Relaxed structures from a DFT study of an N vacancy near the interface of SiO2 on Si3N4

They can include metastable forms and reference structures, such as a clean host or a free molecule. Learned potentials proposed many of the starting structures, and made any amorphous part.

A periodic cell (H22N161O150Si194, charge -1), relaxed in HSE06:
527
Lattice="11.3 11.3 0 -11.3 11.3 0 0.0291 0.0511 25.4063" pbc="T T T"
Si 1.077 7.862 0.044
O -4.973 10.071 0.103
Si -4.399 8.56 0.245
Si 6.865 8.581 0.249
O 6.309 10.105 0.164
Si -8.064 9.662 0.272
O -0.731 10.503 0.347
O 10.49 10.527 0.26
N 1.799 17.724 0.335
O -2.278 5.858 0.377
N 1.834 6.397 0.41
Si 3.216 9.674 0.357
O -2.293 17.16 0.365
N -0.577 19.113 0.404
N -0.554 7.795 0.459
Si -1.699 2.206 0.649
Si -1.609 13.482 0.698
O 5.007 5.883 0.799
N -7.09 8.309 0.799
N 4.22 8.326 0.821
O 5.014 17.17 0.798
N 1.688 20.52 0.836
O -0.242 2.897 0.877
Si 1.127 1.974 1.002
N 1.71 9.165 0.967
N -7.496 11.083 1.027
O -0.168 14.192 0.952
N 3.771 11.091 1.133
Si 1.198 13.265 1.069
Si -5.166 16.058 1.08
Si 6.153 16.057 1.1
Si -5.764 10.854 1.236
N -3.006 3.055 1.299
Si 5.505 10.86 1.311
N -2.942 14.331 1.284
Si 3.5 15.099 1.338
Si 3.477 3.77 1.354
Si -1.267 6.555 1.437
Si -1.284 17.877 1.406
N -4.975 12.274 1.547
N 6.253 12.296 1.63
O -8.773 13.783 1.628
O 2.589 13.802 1.691
N -6.195 14.759 1.698
N 5.107 14.779 1.745
N -4.646 7.908 1.829
N 6.639 7.912 1.83
Si 10.591 11.066 1.816
N -1.983 12.096 1.821
N 9.232 12.106 1.752
Si -0.616 11.048 1.909
N -0.077 5.447 2.024
Si 1.563 6.028 2.03
N -0.091 16.772 2.003
Si 1.53 17.397 1.959
N 0.635 0.822 2.131
Si -3.474 12.825 2.055
Si 7.767 12.852 2.068
N 0.721 12.128 2.229
N 2.721 16.23 2.334
N 2.745 4.862 2.438
Si -6.244 8.369 2.357
Si 5.049 8.364 2.387
N -4.176 16.527 2.429
N -4.169 5.244 2.451
Si 1.308 20.46 2.532
Si -5.739 13.384 2.636
Si 1.356 9.062 2.671
Si 5.521 13.413 2.742
Si -3.259 3.845 2.814
N -6.075 10.014 2.758
N 5.213 10.001 2.827
Si -7.534 10.96 2.816
Si -3.244 15.132 2.785
N -0.321 21.025 2.797
N -2.11 7.058 2.928
N -0.266 9.682 2.889
Si 3.762 10.966 2.93
N -2.14 18.379 2.889
H -1.023 20.306 2.923
Si -3.869 6.886 2.973
H -1.005 8.999 3.009
Si -3.893 18.175 2.962
N 1.482 18.815 3.048
N 1.58 7.393 3.174
H 3.75 6.709 3.413
N -4.204 13.773 3.372
N 7.086 13.793 3.418
Si -0.316 4.563 3.477
N -8.908 10.142 3.466
N -6.99 12.519 3.481
Si -0.318 15.899 3.469
H 3.648 18.152 3.468
N 2.402 10.116 3.571
Si 0.609 1.621 3.731
N 0.832 3.332 3.704
N 4.408 7.425 3.685
N -6.877 7.461 3.677
N 4.316 12.524 3.66
N 0.879 14.699 3.744
N -1.823 3.825 3.761
Si 0.719 12.964 3.835
N -1.813 15.134 3.751
Si 2.433 3.965 3.907
Si 2.382 15.516 3.851
H -1.64 1.871 4.104
H -1.546 13.2 4.109
N -0.926 1.206 4.36
N -0.835 12.562 4.431
Si -1.634 18.015 4.534
Si -1.578 6.7 4.58
N -4.454 7.359 4.58
N 6.829 7.379 4.573
N -0.128 17.292 4.637
N -0.088 5.913 4.67
N 2.419 16.952 4.717
Si 1.359 18.213 4.703
Si 1.481 6.673 4.806
N -9.41 12.405 4.751
Si -7.914 13.244 4.772
N 1.967 12.412 4.907
N 2.454 5.267 4.962
Si -9.417 10.701 5.05
N 3.434 14.809 5
Si 1.879 10.688 5.134
Si 3.523 13.143 5.12
N -2.858 16.869 5.108
N -2.809 5.564 5.165
Si -6.042 7.209 5.155
Si 5.248 7.197 5.165
H -3.892 13.742 5.217
H 7.402 13.766 5.213
Si -2.261 4.01 5.479
Si -2.293 15.323 5.464
N 0.31 21.718 5.634
N 0.303 10.422 5.698
Si 10.251 11.605 5.749
Si -1.041 11.631 5.794
N -2.024 19.096 5.831
Si -3.488 6.867 5.931
N -2.007 7.805 5.855
Si -3.503 18.169 5.917
N 4.887 5.69 6.006
N -3.257 14.017 5.97
N 8.046 14.018 5.971
Si 3.314 16.291 5.954
N 4.87 16.974 6.013
N 1.931 7.584 6.217
N -8.231 10.203 6.215
N 1.88 19.021 6.169
N 3.042 10.118 6.288
N -2.413 10.726 6.289
N 8.896 10.686 6.267
H -0.366 4.876 6.354
Si 3.378 4.92 6.354
H -5.788 10.806 6.365
N -7.236 12.965 6.357
H -0.46 16.304 6.352
N -6.228 8.311 6.517
H 5.518 10.66 6.462
N -1.08 4.224 6.65
N 5.069 8.269 6.565
N -1.137 15.611 6.644
N 4.162 12.827 6.7
Si 3.366 8.495 6.819
Si -7.932 8.583 6.764
Si -2.024 9.132 6.899
Si -7.052 11.304 6.9
Si -2.009 20.399 6.889
Si 4.246 11.125 7.008
N -0.586 0.882 7.264
N -0.573 12.192 7.315
Si 0.345 21.968 7.338
N -4.305 6.58 7.391
Si 0.337 10.676 7.4
Si -6.997 14.335 7.414
N 2.286 16.496 7.359
Si -5.464 16.609 7.426
Si 5.79 16.592 7.43
N -4.261 17.884 7.404
N 2.212 5.246 7.606
Si -3.902 13.819 7.567
Si 7.455 13.802 7.562
N -5.285 14.878 7.584
N -3.621 9.191 7.727
N 7.693 9.174 7.741
Si 7.964 10.909 7.745
N 6.05 14.86 7.651
Si 1.845 18.129 7.709
Si -4.984 8.17 7.834
Si -3.386 10.944 7.773
Si 1.801 6.848 7.85
Si 6.334 8.146 7.862
N 6.776 12.184 7.92
N -0.541 20.615 7.929
N -0.557 9.322 7.973
N -4.561 12.239 7.952
N -9.702 11.539 8.105
Si 4.666 13.861 8.089
N 1.619 11.547 8.153
Si -1.071 15.126 8.242
N 0.597 3.157 8.331
Si -1.031 3.794 8.266
N 0.573 14.497 8.271
N 3.175 19.035 8.289
Si 0.492 1.499 8.407
N 3.156 7.756 8.38
Si 0.518 12.834 8.417
N -2.389 2.738 8.515
N -2.406 14.065 8.509
N -7.127 11.12 8.64
Si 1.949 15.396 8.621
N 4.192 10.866 8.733
Si 1.979 4.022 8.77
N 4.925 5.585 8.832
N 4.892 16.87 8.838
N -7.952 14.329 8.885
N 3.255 14.413 8.873
N 0.606 18.295 8.914
N 0.563 7.023 9.034
N -2.429 11.207 9.172
N 8.851 11.183 9.184
Si 5.646 11.693 9.246
Si 0.202 8.671 9.348
Si 0.265 19.953 9.275
Si -7.01 7.051 9.417
N -5.702 8.18 9.435
Si -8.726 11.083 9.414
Si -5.695 11.869 9.354
Si 4.296 7.032 9.463
N 5.623 8.159 9.473
Si 2.57 11.009 9.452
H -6.148 16.201 9.542
N -1.08 4.879 9.589
Si -1.916 12.802 9.576
Si 9.373 12.781 9.589
N -1.086 16.219 9.564
H 5.252 16.312 9.602
N 5.08 13.184 9.712
N 1.709 20.909 9.841
N 1.659 9.605 9.894
N -0.262 1.255 9.957
H -1.987 5.008 10.01
N -0.227 12.61 9.972
H -1.925 16.189 10.122
N 1.706 16.169 10.149
Si 0.232 5.761 10.242
N -4.818 10.638 10.2
Si 0.249 17.088 10.173
N 1.659 4.803 10.273
N 6.45 10.669 10.305
N -6.083 13.06 10.383
Si 3.549 13.63 10.412
Si -7.62 13.592 10.48
N -8.961 12.373 10.647
Si -3.279 11.211 10.653
Si 8.036 11.196 10.677
N 2.391 12.337 10.677
Si -5.428 9.185 10.806
Si 5.86 9.157 10.847
N -0.422 8.753 10.938
N -0.38 20.022 10.861
N 3.828 6.508 11.044
H -2.505 7.086 11.034
N -2.868 12.904 10.974
N 8.406 12.894 10.982
N 3.857 17.828 11.011
H -2.494 18.396 11.005
Si 0.649 0.901 11.344
Si 2.923 16.36 11.335
Si 2.888 5.038 11.429
Si 0.631 12.201 11.375
Si 1.186 20.563 11.436
Si 1.158 9.262 11.493
N 3.661 14.812 11.702
Si -1.318 18.886 11.736
Si -1.343 7.585 11.782
N -7.696 14.818 11.775
N -0.129 17.596 11.81
N -0.154 6.3 11.866
O -4.268 8.766 11.908
O 7.045 8.767 11.923
N -6.828 9.207 11.886
N 4.466 9.188 11.918
N -2.61 10.782 12.213
N 8.702 10.78 12.228
Si -7.532 7.678 12.291
Si 3.747 7.656 12.323
N -10.37 10.712 12.26
N 0.947 10.729 12.294
N 2.024 8.067 12.425
N 2.042 19.358 12.38
Si -2.238 12.491 12.477
Si 9.075 12.495 12.484
N -0.527 1.631 12.581
N -0.531 12.924 12.598
O 2.219 5.497 12.85
O 2.229 16.756 12.762
O -5.691 16.056 12.936
O 5.6 16.062 12.925
Si 1.153 17.96 12.905
Si 1.124 6.677 12.962
Si -3.875 9.962 12.979
Si 7.439 9.961 12.996
N -5.213 11.088 13.024
N 6.086 11.079 13.035
Si 4.521 14.859 13.243
N -1.703 8.203 13.332
Si -6.691 10.276 13.284
Si 4.612 10.256 13.317
Si -6.779 14.856 13.26
N -1.687 19.499 13.293
H -1.17 9.046 13.508
O -8.044 11.144 13.501
O 3.27 11.144 13.532
H -1.124 20.318 13.495
O 5.403 13.564 13.584
N -6.644 7.082 13.73
O -3.265 12.961 13.667
O 8.034 12.959 13.669
O -5.904 13.58 13.667
N 4.66 7.075 13.752
Si -9.605 10.778 13.771
Si 1.705 10.787 13.81
Si -5.297 5.99 13.899
O -3.847 6.772 13.892
Si -4.799 12.473 13.944
Si 6.504 12.467 13.95
Si -5.287 17.282 13.9
O -3.841 18.076 13.874
Si 0.11 1.914 14.117
Si 0.099 13.212 14.133
O 1.168 3.121 14.204
O 1.166 14.416 14.205
O 0.796 6.951 14.537
Si -2.903 7.971 14.52
O 0.827 18.219 14.484
Si -2.881 19.261 14.495
O 3.591 3.779 14.633
N -3.741 9.465 14.635
N 7.578 9.461 14.643
O -10.372 11.904 14.603
O 0.928 11.913 14.631
O 3.588 15.052 14.603
O 1.511 9.482 14.712
O 1.497 20.764 14.664
N -6.459 9.573 14.876
N 4.856 9.562 14.901
O -1.053 2.17 15.192
Si -6.788 7.947 15.219
Si 4.519 7.933 15.242
O -1.059 13.475 15.207
O -5.116 5.185 15.307
O -5.086 16.491 15.312
Si 2.24 3.32 15.416
Si 2.239 14.607 15.415
Si 1.524 19.354 15.426
Si 1.526 8.068 15.471
O -4.901 11.849 15.461
O 6.392 11.851 15.464
Si -5.022 10.216 15.607
Si 6.295 10.21 15.619
O 3.045 7.658 15.82
O 3.041 18.957 15.798
O -2.174 19.064 15.932
O -2.203 7.785 15.965
O -8.882 13.2 16.241
O 2.429 13.195 16.247
O -5.691 7.413 16.321
O 5.619 7.409 16.342
O 1.518 4.384 16.463
O 1.53 15.674 16.463
Si -4.984 5.988 16.698
Si -4.964 17.285 16.704
Si -1.054 1.991 16.787
O -0.818 5.802 16.829
Si -1.058 13.293 16.801
O -0.792 17.1 16.823
O 0.835 8.261 16.91
O 0.819 19.557 16.859
Si -2.015 6.805 17.229
O -5.143 9.973 17.223
O 6.183 9.976 17.233
O -2.534 12.83 17.186
O 8.764 12.831 17.167
Si -1.994 18.101 17.211
O 0.095 0.975 17.265
O -3.494 6.121 17.328
O 0.099 12.283 17.277
O -3.472 17.422 17.326
Si 0.195 4.675 17.393
Si -9.599 12.208 17.357
Si 1.703 12.213 17.372
Si 0.207 15.968 17.396
O -0.732 3.372 17.523
O -9.325 10.584 17.477
O 1.972 10.592 17.507
O -0.731 14.675 17.53
O -5.801 16.417 17.737
O 5.479 16.422 17.734
Si 1.227 9.27 18.125
Si 1.224 20.557 18.079
O -6.588 14.081 18.364
O 4.713 14.081 18.367
Si -5.454 10.758 18.609
Si 5.855 10.765 18.614
Si -3.311 13.068 18.568
Si 7.991 13.079 18.551
O -4 14.534 18.614
O 7.301 14.545 18.585
O -1.63 18.82 18.63
O -1.643 7.516 18.652
O -4.451 11.985 18.727
O 6.849 12 18.725
O -9.017 12.87 18.72
O 2.289 12.881 18.73
Si -5.475 15.2 18.728
Si 5.825 15.205 18.72
O -0.198 21.006 18.72
O -0.2 9.704 18.764
O -6.906 11.454 18.759
O 4.399 11.453 18.754
O 0.571 5.098 18.893
O 0.585 16.378 18.897
Si -7.453 12.937 19.116
Si 3.855 12.936 19.122
O 2.104 8.422 19.225
O 2.093 19.682 19.167
Si -1.309 20.143 19.523
Si -1.32 8.836 19.551
O -2.239 12.764 19.732
O 9.064 12.778 19.714
O -2.734 9.569 19.785
O 8.573 9.565 19.779
O -5.258 9.816 19.922
O 6.05 9.824 19.926
O 3.84 6.569 20.21
O -5.558 15.919 20.166
O 5.754 15.911 20.163
O 3.844 17.844 20.193
Si 2.506 18.747 20.447
Si 0.733 4.966 20.488
Si 2.507 7.468 20.493
Si 0.746 16.243 20.494
O 1.838 3.806 20.709
O -7.365 13.412 20.656
O 3.949 13.397 20.665
O 1.852 15.085 20.714
O 1.316 6.431 20.918
Si -3.933 9.818 20.859
Si 7.379 9.82 20.857
O 1.324 17.714 20.908
O -0.672 20.022 21.021
Si 4.841 5.606 21.07
O -0.704 8.709 21.06
Si 4.846 16.894 21.066
Si 8.976 12.265 21.244
O -0.65 4.539 21.28
Si -2.328 12.251 21.262
O -0.628 15.807 21.294
Si 3.135 3.238 21.488
O -3.639 11.296 21.51
O 7.673 11.302 21.499
Si 3.145 14.52 21.5
O -1.069 11.313 21.643
O 10.241 11.331 21.616
O 2.875 19.731 21.688
O 2.874 8.422 21.762
O 3.99 4.537 21.945
O 4.001 15.822 21.947
O -5.497 6.507 21.967
O 5.797 6.516 21.973
O -4.03 8.677 22.007
O 7.273 8.683 22.008
O 8.966 13.685 22.029
O -2.321 13.668 22.05
Si -0.46 21.218 22.123
Si -0.471 9.904 22.161
Si -1.256 3.535 22.444
O 1.104 10.202 22.407
O 1.113 21.524 22.375
Si -1.239 14.813 22.465
O -8.63 13.749 22.791
O 2.675 13.725 22.8
Si -4.474 7.361 22.869
Si 6.816 7.374 22.875
Si 2.186 20.456 22.944
O -0.006 2.667 22.957
Si 2.179 9.157 23.013
O 0.002 13.945 23.008
O -3.194 6.444 23.273
O -3.214 17.745 23.279
O -1.167 9.39 23.519
O -1.184 20.68 23.458
Si 1.41 2.911 23.654
O -1.959 4.299 23.69
Si 1.429 14.193 23.684
O -1.959 15.597 23.688
O 1.475 15.87 23.747
O 1.462 4.585 23.764
O 1.281 19.386 23.766
O 1.295 8.088 23.858
O 3.675 6.502 24.026
O -8.062 9.757 24.029
O 3.697 17.79 24.01
O 3.194 9.798 24.113
Si -2.953 5.331 24.445
N -5.159 7.719 24.396
N 6.11 7.75 24.39
Si -2.963 16.622 24.436
Si 2.55 5.456 24.611
Si 2.557 16.755 24.584
H -1.693 13.057 24.728
H 9.475 13.105 24.676
O 1.492 1.831 24.856
O 1.541 13.138 24.91
O -4.359 4.73 25.031
O -4.368 16.015 25.022
Si -1.349 20.498 25.049
Si -6.57 7.106 25.133
Si 4.713 7.124 25.142
Si -1.304 9.196 25.113
O 3.36 4.196 25.216
O 3.367 15.489 25.193
O 8.435 8.828 25.334
O -2.823 8.829 25.388
Si 1.079 19.239 25.359
